Relaxed structures from a DFT study of these cases:
- HfCl4 adsorbed on a full inhibitor layer of methanesulfonic acid (bound by MeSO3H + OH* → CH3SO3* + H2O; 4.2 per nm²) on amorphous HfO2 with 6.7 OH per nm²
- the reaction [CH3O3S]* + HfCl4 → Cl* + [CH3O3S]HfCl3* at a full inhibitor layer of methanesulfonic acid (bound by MeSO3H + OH* → CH3SO3* + H2O; 4.2 per nm²) on amorphous HfO2 with 6.7 OH per nm²
- the reaction HfCl4 → HfCl3* + Cl* at a full inhibitor layer of methanesulfonic acid (bound by MeSO3H + OH* → CH3SO3* + H2O; 4.2 per nm²) on amorphous HfO2 with 6.7 OH per nm²
- the reaction O-H* + HfCl4 → O-HfCl3* + HCl at a full inhibitor layer of methanesulfonic acid (bound by MeSO3H + OH* → CH3SO3* + H2O; 4.2 per nm²) on amorphous HfO2 with 6.7 OH per nm²
- HfCl4 adsorbed on a full inhibitor layer of methanesulfonic acid (bound by MeSO3H + OH* → CH3SO3* + H2O; 4.2 per nm²), less one molecule per cell, on amorphous HfO2 with 6.7 OH per nm²
- the reaction O-H* + HfCl4 → O-HfCl3* + HCl at a full inhibitor layer of methanesulfonic acid (bound by MeSO3H + OH* → CH3SO3* + H2O; 4.2 per nm²), less one molecule per cell, on amorphous HfO2 with 6.7 OH per nm²
- the reaction HfCl4 → HfCl3* + Cl* at a full inhibitor layer of methanesulfonic acid (bound by MeSO3H + OH* → CH3SO3* + H2O; 4.2 per nm²), less one molecule per cell, on amorphous HfO2 with 6.7 OH per nm²
- the reaction [CH3O3S]* + HfCl4 → Cl* + [CH3O3S]HfCl3* at a full inhibitor layer of methanesulfonic acid (bound by MeSO3H + OH* → CH3SO3* + H2O; 4.2 per nm²), less one molecule per cell, on amorphous HfO2 with 6.7 OH per nm²

They can include metastable forms and reference structures, such as a clean host or a free molecule. Learned potentials proposed many of the starting structures, and made any amorphous part.

A slab (C4Cl4H22Hf29O71S4), relaxed in r2SCAN+rVV10 with the first 49 atoms held:
134
Lattice="11.0452 0 0 -0.3012 10.8186 0 0 0 30" pbc="T T F"
H 3.936 6.808 6
O 4.147 7.473 6.655
H 0.503 1.544 7.021
H 2.618 3.776 7.005
O 1.034 0.885 7.479
O 1.971 3.436 7.627
H 6.892 8.544 7.691
O 1.544 9.102 7.87
O 9.528 8.735 8.066
Hf 3.057 7.979 8.209
H 4.377 10.627 8.22
O 2.018 6.307 8.3
O 4.565 9.685 8.312
O 6.901 8.257 8.61
Hf -0.088 9.996 8.559
O 10.165 4.413 8.75
Hf 2.333 1.742 8.914
O 4.261 1.958 8.916
Hf 1.026 4.792 8.981
H 6.879 6.044 8.958
O 9.872 0.572 9.287
O 6.962 5.309 9.578
O 7.571 2.533 9.751
Hf 8.725 8.243 9.782
O 1.72 0.124 9.932
Hf 5.617 9.168 10.042
O 1.548 3.061 10.13
Hf 8.717 4.309 10.109
O 3.958 7.954 10.117
Hf 5.618 2.347 10.356
O 9.403 6.454 10.389
O 10.53 9.066 10.431
O 5.564 0.263 10.567
Hf 8.797 1.012 10.78
O 7.66 9.826 10.836
O 0.983 5.385 10.872
O 5.046 4.194 10.951
O 6.887 7.56 10.973
O 9.74 2.813 11.216
Hf 6.206 5.764 11.69
O 1.466 8.172 11.661
Hf 0.733 10.249 11.7
Hf -0.152 6.857 11.828
Hf 0.517 3.438 11.92
O 7.726 4.499 11.956
O 4.279 2.079 12.061
O 6.846 1.814 12.203
Hf 3.387 7.977 12.179
O 5.192 9.052 12.168
O 10.003 0.181 12.219
O 1.032 1.491 12.343
O 4.166 6.115 12.366
O 10.333 5.038 12.647
O 2.821 10.16 12.553
Hf 5.206 0.312 12.658
O 9.357 8.108 12.747
Hf 4.03 3.943 12.784
Hf 7.359 8.721 12.771
O 2.097 3.988 13.256
Hf 7.533 3.205 13.536
O 6.723 6.908 13.466
O 5.801 4.333 13.572
O 6.686 10.487 13.583
O 0.423 9.901 13.669
Hf 10.801 1.052 13.957
O 0.331 6.923 13.96
O 8.886 1.758 14.112
O -0.028 3.126 14.196
O 2.897 8.058 14.235
O 4.369 0.271 14.575
O 8.279 4.866 14.593
Hf 2.25 10.036 14.613
Hf 10.315 5.15 14.664
Hf 10.099 8.589 14.701
O 3.893 3.145 14.946
O 7.914 8.727 14.876
O 1.691 1.117 15.039
O 6.616 2.024 14.998
H 5.804 4.88 14.974
Hf 7.957 0.306 15.211
Hf 1.826 3.177 15.231
Hf 7.49 6.646 15.315
O 9.611 10.541 15.316
O 1.074 5.083 15.667
O 9.495 6.839 15.676
Hf 1.804 7.017 15.67
O 0.817 8.781 15.81
Hf 4.947 1.67 15.916
O 5.935 5.35 15.879
O 3.448 6.365 16.541
O 6.383 0.061 16.597
O 3.146 9.529 16.643
O 9.625 4.112 16.66
H 5.746 9.996 16.79
O 0.215 2.342 16.861
O 8.861 1.796 16.982
O 2.787 3.549 17.136
S 9.909 2.798 17.244
Hf 4.427 4.841 17.18
O 6.875 7.558 17.193
O 5.562 2.995 17.373
O 3.674 0.937 17.519
H 1.097 0.171 17.604
H 6.502 3.096 17.553
O 1.118 7.14 17.827
S 3.01 10.367 17.846
H 2.19 3.803 17.861
H 8.972 9.149 18.211
H 0.98 9.392 18.394
H 7.444 10.093 18.386
C 1.341 10.418 18.357
S 7.147 7.76 18.649
C 8.045 9.272 18.775
O 3.857 9.865 18.915
C 9.922 3.036 18.988
O 1.833 5.171 19.102
S 1.63 6.603 19.108
H 10.733 3.727 19.218
O 7.931 6.715 19.23
H 1.626 0.08 19.335
H 8.962 3.457 19.283
O 5.841 8.023 19.291
Cl 5.079 5.128 19.398
H 10.082 2.072 19.468
O 2.841 7.357 19.512
H 8.247 9.431 19.833
H 10.496 6.535 19.946
C 0.388 6.97 20.294
H 0.307 8.051 20.396
Hf 4.257 8.567 20.649
H 0.702 6.538 21.243
Cl 5.751 10.216 21.444
Cl 2.343 9.584 21.645
Cl 4.622 6.937 22.266

A slab (C4Cl4H22Hf29O71S4), relaxed in r2SCAN+rVV10 with the first 49 atoms held:
134
Lattice="11.0452 0 0 -0.3012 10.8186 0 0 0 30" pbc="T T F"
H 3.936 6.808 6
O 4.147 7.473 6.655
H 0.503 1.544 7.021
H 2.618 3.776 7.005
O 1.034 0.885 7.479
O 1.971 3.436 7.627
H 6.892 8.544 7.691
O 1.544 9.102 7.87
O 9.528 8.735 8.066
Hf 3.057 7.979 8.209
H 4.377 10.627 8.22
O 2.018 6.307 8.3
O 4.565 9.685 8.312
O 6.901 8.257 8.61
Hf -0.088 9.996 8.559
O 10.165 4.413 8.75
Hf 2.333 1.742 8.914
O 4.261 1.958 8.916
Hf 1.026 4.792 8.981
H 6.879 6.044 8.958
O 9.872 0.572 9.287
O 6.962 5.309 9.578
O 7.571 2.533 9.751
Hf 8.725 8.243 9.782
O 1.72 0.124 9.932
Hf 5.617 9.168 10.042
O 1.548 3.061 10.13
Hf 8.717 4.309 10.109
O 3.958 7.954 10.117
Hf 5.618 2.347 10.356
O 9.403 6.454 10.389
O 10.53 9.066 10.431
O 5.564 0.263 10.567
Hf 8.797 1.012 10.78
O 7.66 9.826 10.836
O 0.983 5.385 10.872
O 5.046 4.194 10.951
O 6.887 7.56 10.973
O 9.74 2.813 11.216
Hf 6.206 5.764 11.69
O 1.466 8.172 11.661
Hf 0.733 10.249 11.7
Hf -0.152 6.857 11.828
Hf 0.517 3.438 11.92
O 7.726 4.499 11.956
O 4.279 2.079 12.061
O 6.846 1.814 12.203
Hf 3.387 7.977 12.179
O 5.192 9.052 12.168
O 10.008 0.175 12.218
O 1.034 1.491 12.352
O 4.164 6.126 12.357
O 2.818 10.168 12.565
Hf 5.195 0.314 12.662
O 10.333 5.039 12.653
Hf 4.027 3.95 12.776
O 9.366 8.101 12.758
Hf 7.357 8.717 12.78
O 2.077 4.029 13.228
Hf 7.502 3.22 13.543
O 6.727 6.906 13.474
O 5.793 4.363 13.573
O 6.677 10.484 13.593
O 0.428 9.889 13.679
Hf 10.786 1.042 13.956
O 0.353 6.911 13.966
O 8.87 1.763 14.116
O -0.032 3.114 14.199
O 2.903 8.067 14.228
O 4.366 0.262 14.594
O 8.285 4.864 14.601
Hf 2.253 10.037 14.628
Hf 10.322 5.141 14.671
Hf 10.105 8.582 14.709
O 3.875 3.078 14.784
O 7.922 8.716 14.874
O 1.673 1.108 15.043
O 6.594 2.047 15.021
H 5.774 4.919 15.133
Hf 7.938 0.322 15.214
Hf 1.84 3.172 15.166
Hf 7.498 6.638 15.328
O 9.6 10.535 15.313
Hf 1.837 6.993 15.63
O 1.089 5.059 15.677
O 9.509 6.831 15.677
O 0.836 8.744 15.843
Hf 4.892 1.719 15.905
O 5.97 5.371 16.01
O 3.512 6.295 16.404
O 6.367 0.109 16.606
O 9.65 4.102 16.659
O 3.2 9.476 16.68
H 5.742 10.049 16.838
O 0.266 2.365 16.94
O 8.913 1.783 16.984
O 2.931 3.387 17.03
O 7.024 7.608 17.236
S 9.938 2.8 17.264
O 5.514 3.043 17.38
Hf 4.412 4.889 17.368
O 3.636 0.918 17.491
H 6.46 3.183 17.493
H 1.141 0.003 17.706
H 2.383 3.22 17.805
O 1.355 7.054 17.925
H 9.142 9.378 17.946
S 3.087 10.337 17.865
H 7.595 10.267 18.219
C 1.442 10.312 18.462
S 7.424 7.938 18.631
H 1.13 9.275 18.559
C 8.264 9.489 18.584
O 2.674 5.207 18.859
O 4.038 9.95 18.9
C 9.876 3.055 19.007
S 2.146 6.563 19.061
O 8.293 6.984 19.241
H 8.903 3.474 19.259
H 10.67 3.755 19.262
Cl 5.659 5.258 19.343
H 1.738 0.012 19.419
O 3.237 7.49 19.399
O 6.166 8.23 19.373
H 10.028 2.099 19.504
H 8.558 9.708 19.61
H 0.183 5.929 20.161
C 1.064 6.504 20.439
H 0.791 7.53 20.685
Hf 4.56 8.743 20.65
H 1.608 6.054 21.268
Cl 5.915 10.479 21.48
Cl 2.54 9.579 21.636
Cl 4.902 7.059 22.224

A slab (C4H22Hf28O71S4), relaxed in r2SCAN+rVV10 with the first 49 atoms held:
129
Lattice="11.0452 0 0 -0.3012 10.8186 0 0 0 30" pbc="T T F"
H 3.936 6.808 6
O 4.147 7.473 6.655
H 0.503 1.544 7.021
H 2.618 3.776 7.005
O 1.034 0.885 7.479
O 1.971 3.436 7.627
H 6.892 8.544 7.691
O 1.544 9.102 7.87
O 9.528 8.735 8.066
Hf 3.057 7.979 8.209
H 4.377 10.627 8.22
O 2.018 6.307 8.3
O 4.565 9.685 8.312
O 6.901 8.257 8.61
Hf -0.088 9.996 8.559
O 10.165 4.413 8.75
Hf 2.333 1.742 8.914
O 4.261 1.958 8.916
Hf 1.026 4.792 8.981
H 6.879 6.044 8.958
O 9.872 0.572 9.287
O 6.962 5.309 9.578
O 7.571 2.533 9.751
Hf 8.725 8.243 9.782
O 1.72 0.124 9.932
Hf 5.617 9.168 10.042
O 1.548 3.061 10.13
Hf 8.717 4.309 10.109
O 3.958 7.954 10.117
Hf 5.618 2.347 10.356
O 9.403 6.454 10.389
O 10.53 9.066 10.431
O 5.564 0.263 10.567
Hf 8.797 1.012 10.78
O 7.66 9.826 10.836
O 0.983 5.385 10.872
O 5.046 4.194 10.951
O 6.887 7.56 10.973
O 9.74 2.813 11.216
Hf 6.206 5.764 11.69
O 1.466 8.172 11.661
Hf 0.733 10.249 11.7
Hf -0.152 6.857 11.828
Hf 0.517 3.438 11.92
O 7.726 4.499 11.956
O 4.279 2.079 12.061
O 6.846 1.814 12.203
Hf 3.387 7.977 12.179
O 5.192 9.052 12.168
O 10.016 0.174 12.209
O 1.037 1.499 12.362
O 4.159 6.125 12.357
O 2.827 10.183 12.57
Hf 5.18 0.313 12.673
O 10.338 5.029 12.651
Hf 4.027 3.948 12.791
O 9.375 8.097 12.771
Hf 7.353 8.729 12.776
O 2.073 4.037 13.256
Hf 7.49 3.196 13.543
O 6.732 6.911 13.453
O 5.794 4.373 13.576
O 6.66 10.481 13.605
O 0.436 9.902 13.68
Hf 10.782 1.042 13.956
O 0.388 6.868 13.951
O 8.86 1.749 14.099
O -0.029 3.101 14.233
O 2.906 8.096 14.208
O 4.356 0.317 14.613
O 8.299 4.841 14.583
Hf 2.257 10.056 14.647
Hf 10.315 5.096 14.667
Hf 10.114 8.593 14.715
O 3.888 3.068 14.803
O 7.916 8.705 14.89
H 5.814 4.951 15.048
O 1.648 1.131 15.093
O 6.578 2.057 15.052
Hf 7.937 0.313 15.238
Hf 1.861 3.184 15.185
Hf 7.545 6.634 15.28
O 9.597 10.522 15.292
Hf 1.809 6.96 15.524
O 9.546 6.81 15.651
O 1.01 5.016 15.759
O 0.832 8.729 15.811
O 6.035 5.377 15.947
O 3.495 5.973 15.939
Hf 4.891 1.712 15.983
O 6.396 0.144 16.645
O 3.188 9.48 16.598
O 9.53 4.006 16.716
O 8.848 1.656 16.886
O 2.985 3.305 17.069
O 0.167 2.324 17.15
Hf 4.42 4.95 17.222
H 5.857 10.179 17.152
S 9.8 2.696 17.31
H 6.519 3.338 17.269
O 7.162 7.447 17.288
O 5.58 3.168 17.421
O 3.827 0.8 17.639
O 1.691 7.123 17.73
H 0.951 10.759 17.818
H 2.545 2.992 17.867
S 3.212 10.181 17.9
H 0.526 4.691 18.236
C 1.577 10.229 18.538
O 5.647 6.045 18.57
S 6.975 6.726 18.574
H 1.242 9.205 18.671
O 3.107 5.459 18.816
O 4.112 9.566 18.834
O 8.053 5.845 18.921
C 9.428 2.803 19.036
S 1.934 6.377 18.98
H 8.37 3.041 19.124
C 0.57 5.293 19.143
H 10.706 5.886 19.239
H 9.637 1.827 19.47
H 10.017 3.579 19.507
H 5.966 8.622 19.514
H 1.626 10.755 19.49
C 6.81 7.988 19.782
H 7.745 8.545 19.801
H 0.74 4.689 20.033
O 2.04 7.212 20.134
H 6.635 7.498 20.738
